Relaxed structures: Fm-3m KCl(100) on I-4 BAsO4(100)

3 cells of KCl(100) on 2 of BAsO4(100), with [011] along [010]; the film is strained by +2.8% and +0.8% in the plane and −0.2% along its normal. The learned potential PET-MAD placed the film on the substrate, for up to three pairs of terminations. DFT then relaxed up to 6 Å on each side of the interface, with the rest of the substrate held and the rest of the film rigid, and the same atoms of each slab alone.

The interface (18 As, 18 B, 18 Cl, 18 K and 72 O atoms), relaxed in r2SCAN+rVV10:
144
Lattice="4.4472 0 0 0 13.6092 0 0 0 51.84" pbc="T T F"
O 2.957 4.058 6.603
O 2.957 10.863 6.603
O 0.923 5.933 7.294
O 0.923 12.737 7.294
As 2.28 4.945 7.741
As 2.28 11.75 7.741
B 0.138 6.535 8.238
B 0.138 13.34 8.238
O 3.295 6.198 8.486
O 3.295 13.002 8.486
O 0.7 0.785 8.946
O 0.7 7.59 8.946
O 1.547 4.258 9.142
O 1.547 11.063 9.142
O 3.2 2.603 9.423
O 3.2 9.407 9.423
B 2.213 3.441 10.125
B 2.213 10.245 10.125
As 4.418 1.728 10.174
As 4.418 8.532 10.174
O 1.208 2.638 10.857
O 1.208 9.442 10.857
O 2.947 4.206 11.15
O 2.947 11.011 11.15
O 3.715 0.8 11.391
O 3.715 7.605 11.391
O 0.993 6.006 11.657
O 0.993 12.811 11.657
B 0 0 12.384
As 2.224 5.103 12.384
B 0 6.805 12.384
As 2.224 11.908 12.384
O 3.455 6.006 13.117
O 3.455 12.811 13.117
O 0.734 0.798 13.376
O 0.734 7.603 13.376
O 1.49 4.2 13.615
O 1.49 11.005 13.615
O 3.216 2.604 13.874
O 3.216 9.409 13.874
As 0 1.701 14.607
B 2.224 3.402 14.607
As 0 8.506 14.607
B 2.224 10.207 14.607
O 1.232 2.604 15.341
O 1.232 9.409 15.341
O 2.957 4.2 15.599
O 2.957 11.005 15.599
O 3.714 0.798 15.839
O 3.714 7.603 15.839
O 0.992 6.006 16.097
O 0.992 12.811 16.097
B 0 0 16.831
As 2.224 5.103 16.831
B 0 6.805 16.831
As 2.224 11.908 16.831
O 3.455 6.006 17.565
O 3.455 12.811 17.565
O 0.734 0.798 17.823
O 0.734 7.603 17.823
O 1.49 4.2 18.063
O 1.49 11.005 18.063
O 3.216 2.604 18.321
O 3.216 9.409 18.321
As 0 1.701 19.055
B 2.224 3.402 19.055
As 0 8.506 19.055
B 2.224 10.207 19.055
O 1.232 2.604 19.788
O 1.232 9.409 19.788
O 2.957 4.2 20.047
O 2.957 11.005 20.047
O 3.714 0.798 20.286
O 3.714 7.603 20.286
O 0.992 6.006 20.545
O 0.992 12.811 20.545
As 2.217 5.097 21.274
B 4.442 6.798 21.272
As 2.219 11.905 21.272
B 4.442 13.604 21.273
O 3.447 6 21.999
O 3.449 12.806 21.997
O 0.723 0.79 22.273
O 0.728 7.595 22.267
O 1.484 4.19 22.491
O 1.491 11.001 22.492
O 3.21 2.602 22.8
O 3.236 9.431 22.787
As 0.011 1.712 23.49
B 2.215 3.427 23.53
As 0.029 8.532 23.479
B 2.234 10.241 23.524
O 1.218 2.604 24.237
O 1.246 9.408 24.225
O 2.894 4.25 24.488
O 2.904 11.068 24.488
O 3.742 0.767 24.718
O 3.76 7.602 24.717
O 1.226 6.283 25.144
O 1.179 13.028 25.182
B 4.37 6.562 25.416
B 4.326 13.329 25.43
As 2.205 4.999 25.879
As 2.181 11.749 25.9
O 3.613 5.889 26.325
O 3.549 12.698 26.36
O 1.495 4.141 27.022
O 1.469 10.81 26.974
Cl 3.491 7.346 29.464
K 1.286 9.679 29.545
Cl 3.516 2.74 29.643
K 1.253 5.002 29.644
Cl 3.51 11.952 29.646
K 1.289 0.555 29.749
K 3.502 2.804 32.741
Cl 1.278 5.076 32.719
K 3.501 7.347 32.66
Cl 1.278 9.6 32.682
K 3.503 11.863 32.733
Cl 1.28 0.533 32.772
K 1.278 0.532 35.828
Cl 3.502 2.801 35.828
K 1.278 5.069 35.828
Cl 3.502 7.337 35.828
K 1.278 9.605 35.828
Cl 3.502 11.874 35.828
Cl 1.278 0.532 38.942
K 3.502 2.801 38.942
Cl 1.278 5.069 38.942
K 3.502 7.337 38.942
Cl 1.278 9.605 38.942
K 3.502 11.874 38.942
K 1.29 0.54 42.059
Cl 3.496 2.799 42.057
K 1.29 5.077 42.059
Cl 3.496 7.335 42.057
K 1.29 9.613 42.059
Cl 3.496 11.872 42.057
K 3.502 2.8 45.149
K 3.502 7.337 45.149
K 3.502 11.873 45.149
Cl 1.278 0.53 45.168
Cl 1.278 5.066 45.168
Cl 1.278 9.602 45.168

The strained slab of Fm-3m KCl(100) alone (18 Cl and 18 K atoms), relaxed in r2SCAN+rVV10:
36
Lattice="4.4472 0 0 0 13.6092 0 0 0 28.8" pbc="T T F"
Cl 3.472 2.775 6.622
K 1.251 5.044 6.645
Cl 3.478 7.319 6.619
K 1.253 9.588 6.647
Cl 3.475 11.852 6.621
K 1.258 0.508 6.65
Cl 1.251 0.515 9.731
K 3.484 2.785 9.723
Cl 1.257 5.052 9.727
K 3.486 7.322 9.72
Cl 1.259 9.592 9.728
K 3.478 11.86 9.724
K 1.273 0.531 12.841
Cl 3.497 2.799 12.841
K 1.273 5.068 12.841
Cl 3.497 7.336 12.841
K 1.273 9.604 12.841
Cl 3.497 11.872 12.841
Cl 1.273 0.531 15.955
K 3.497 2.799 15.955
Cl 1.273 5.068 15.955
K 3.497 7.336 15.955
Cl 1.273 9.604 15.955
K 3.497 11.872 15.955
K 1.284 0.539 19.072
Cl 3.491 2.797 19.07
K 1.284 5.075 19.072
Cl 3.491 7.334 19.07
K 1.284 9.612 19.072
Cl 3.491 11.87 19.07
Cl 1.272 0.528 22.181
K 3.497 2.799 22.162
Cl 1.272 5.065 22.181
K 3.497 7.335 22.162
Cl 1.272 9.601 22.181
K 3.497 11.872 22.162
